Relaxed surfaces of Ba3Ge5 (Cmcm)

Miller indices refer to the conventional cell with roughly a = 10.2 Å, b = 8.5 Å, c = 10.2 Å. A slab's termination, or an adsorbate's site, needn't be the most stable one. Unless it was free, the lattice is the bulk crystal's, which may come from another functional.

A (111) slab (12 Ba and 20 Ge atoms), relaxed in LDA:
32
Lattice="6.561 0 0 1.1899 12.0238 0 0 0 25.6378" pbc="T T F"
Ba 4.617 3.41 8.114
Ba 1.049 6.219 8.613
Ge 6.463 0.719 8.843
Ge 1.352 2.873 8.794
Ba 4.305 11.766 8.929
Ge 3.063 8.726 9.096
Ge 4.31 6.365 9.363
Ge 5.607 8.589 9.401
Ge 6.481 3.836 10.797
Ge 5.089 1.58 10.886
Ge 1.131 1.445 10.998
Ba 1.048 10.367 11.191
Ge 2.811 7.294 11.254
Ge 4.242 9.466 11.356
Ba 3.114 4.076 11.713
Ba 6.176 6.693 12.334
Ba 3.376 0.042 13.304
Ba 6.438 2.659 13.925
Ge 6.5 9.293 14.282
Ba 3.133 8.393 14.446
Ge 1.371 11.465 14.384
Ge 1.86 5.291 14.639
Ge 3.071 2.9 14.841
Ge 4.463 5.155 14.752
Ge 5.135 10.171 16.236
Ge 5.242 0.371 16.275
Ge 1.118 10.034 16.542
Ba 6.437 6.994 16.709
Ge 1.639 3.863 16.844
Ge 3.089 6.016 16.795
Ba 1.942 0.517 17.025
Ba 4.935 3.325 17.524

A (110) slab (12 Ba and 20 Ge atoms), relaxed in LDA:
32
Lattice="6.561 0 0 0 10.146 0 0 0 27.8831" pbc="T T F"
Ge 3.119 2.536 7.88
Ge 5.618 2.536 8.34
Ba 1.054 0.15 8.842
Ba 1.054 4.923 8.842
Ge 4.284 0.701 9.425
Ge 4.284 4.372 9.425
Ba 4.539 7.609 9.902
Ge 2.801 2.536 10.475
Ge 1.315 7.609 10.755
Ba 6.161 2.536 11.801
Ge 6.475 5.765 11.976
Ge 6.475 9.454 11.976
Ba 3.109 0.015 12.61
Ba 3.109 5.058 12.61
Ge 5.11 7.609 13.243
Ge 1.124 7.609 13.426
Ge 1.867 2.536 14.457
Ge 4.442 2.536 14.64
Ba 6.443 5.088 15.273
Ba 6.443 10.131 15.273
Ge 3.077 0.692 15.907
Ge 3.077 4.381 15.907
Ba 3.391 7.609 16.082
Ge 1.676 2.536 17.128
Ge 0.19 7.609 17.408
Ba 5.013 2.536 17.981
Ge 5.268 5.774 18.459
Ge 5.268 9.445 18.459
Ba 1.937 5.223 19.041
Ba 1.937 9.996 19.041
Ge 3.934 7.609 19.543
Ge 6.433 7.609 20.003

A (221) slab (24 Ba and 40 Ge atoms), relaxed in LDA:
64
Lattice="6.561 0 0 1.1899 21.293 0 0 0 28.8522" pbc="T T F"
Ge 3.145 1.274 7.903
Ba 2.29 20.003 8.126
Ge 5.642 1.122 8.329
Ba 5.823 17.161 8.357
Ge 5.516 20.332 8.836
Ge 2.559 16.835 9.157
Ba 1.073 3.266 9.518
Ge 1.091 14.768 9.759
Ge 4.306 2.567 9.911
Ba 4.311 13.875 10.066
Ge 2.828 0.493 10.376
Ge 1.126 18.279 10.828
Ge 3.06 10.979 10.967
Ba 1.02 8.433 11.116
Ba 4.537 5.545 11.313
Ge 5.603 10.939 11.315
Ge 6.285 16.114 11.515
Ba 6.183 0.117 11.643
Ge 2.32 16.031 11.654
Ba 4.31 18.742 11.672
Ge 4.289 8.785 11.827
Ge 1.317 5.283 12.137
Ba 1.052 13.087 12.622
Ge 6.481 3.158 12.743
Ge 4.238 12.266 12.986
Ba 3.115 2.28 13.153
Ge 2.798 10.151 13.423
Ge 6.47 6.68 13.851
Ba 4.574 15.268 14.234
Ba 1.071 17.935 14.189
Ge 3.056 20.618 14.166
Ge 5.632 20.547 14.349
Ge 5.11 4.55 14.503
Ba 6.169 9.829 14.619
Ge 1.125 4.479 14.686
Ba 3.11 7.161 14.663
Ge 4.272 18.417 15.001
Ge 1.383 14.945 15.43
Ba 6.437 1.524 15.699
Ge 6.504 12.83 15.866
Ge 3.071 0.645 16.109
Ba 3.129 12.01 16.23
Ge 2.864 19.813 16.715
Ge 6.453 16.312 17.025
Ba 3.37 3.686 17.209
Ba 6.432 6.354 17.18
Ge 1.861 9.065 17.199
Ge 4.457 8.982 17.337
Ge 5.139 14.158 17.537
Ba 6.205 19.552 17.539
Ba 3.161 16.663 17.736
Ge 1.121 14.118 17.885
Ge 3.055 6.817 18.024
Ge 6.724 3.311 18.476
Ba 6.432 11.222 18.786
Ge 5.246 1.236 18.942
Ge 3.09 10.329 19.093
Ba 1.918 0.538 19.334
Ge 1.622 8.262 19.695
Ge 5.226 4.764 20.016
Ge 3.911 2.681 20.523
Ba 4.919 7.936 20.495
Ba 1.892 5.093 20.727
Ge 6.407 2.53 20.95

A (100) slab (18 Ba and 30 Ge atoms), relaxed in LDA:
48
Lattice="8.3952 0 0 0 10.146 0 0 0 30.1465" pbc="T T F"
Ba 0 0 7.997
Ba 0 5.073 7.997
Ge 2.249 2.536 8.186
Ge 6.147 7.609 8.186
Ge 2.428 0.748 10.025
Ge 0.444 2.536 10.043
Ba 5.325 2.536 10
Ge 2.428 4.325 10.025
Ge 5.967 5.821 10.025
Ba 3.07 7.609 10
Ge 7.952 7.609 10.043
Ge 5.967 9.398 10.025
Ge 2.322 2.536 11.92
Ge 6.073 7.609 11.92
Ba 0 0 12.205
Ba 0 5.073 12.205
Ba 4.198 0 12.913
Ba 4.198 5.073 12.913
Ge 6.573 2.536 13.231
Ge 1.822 7.609 13.231
Ge 6.634 0.73 15.073
Ba 1.28 2.536 15.073
Ge 4.699 2.536 15.073
Ge 6.634 4.343 15.073
Ge 1.761 5.803 15.073
Ge 3.696 7.609 15.073
Ba 7.115 7.609 15.073
Ge 1.761 9.416 15.073
Ge 6.573 2.536 16.916
Ge 1.822 7.609 16.916
Ba 4.198 0 17.234
Ba 4.198 5.073 17.234
Ba 0 0 17.941
Ba 0 5.073 17.941
Ge 2.322 2.536 18.226
Ge 6.073 7.609 18.226
Ge 2.428 0.748 20.122
Ge 0.444 2.536 20.103
Ba 5.325 2.536 20.147
Ge 2.428 4.325 20.122
Ge 5.967 5.821 20.122
Ba 3.07 7.609 20.147
Ge 7.952 7.609 20.103
Ge 5.967 9.398 20.122
Ge 2.249 2.536 21.961
Ge 6.147 7.609 21.961
Ba 0 0 22.149
Ba 0 5.073 22.149
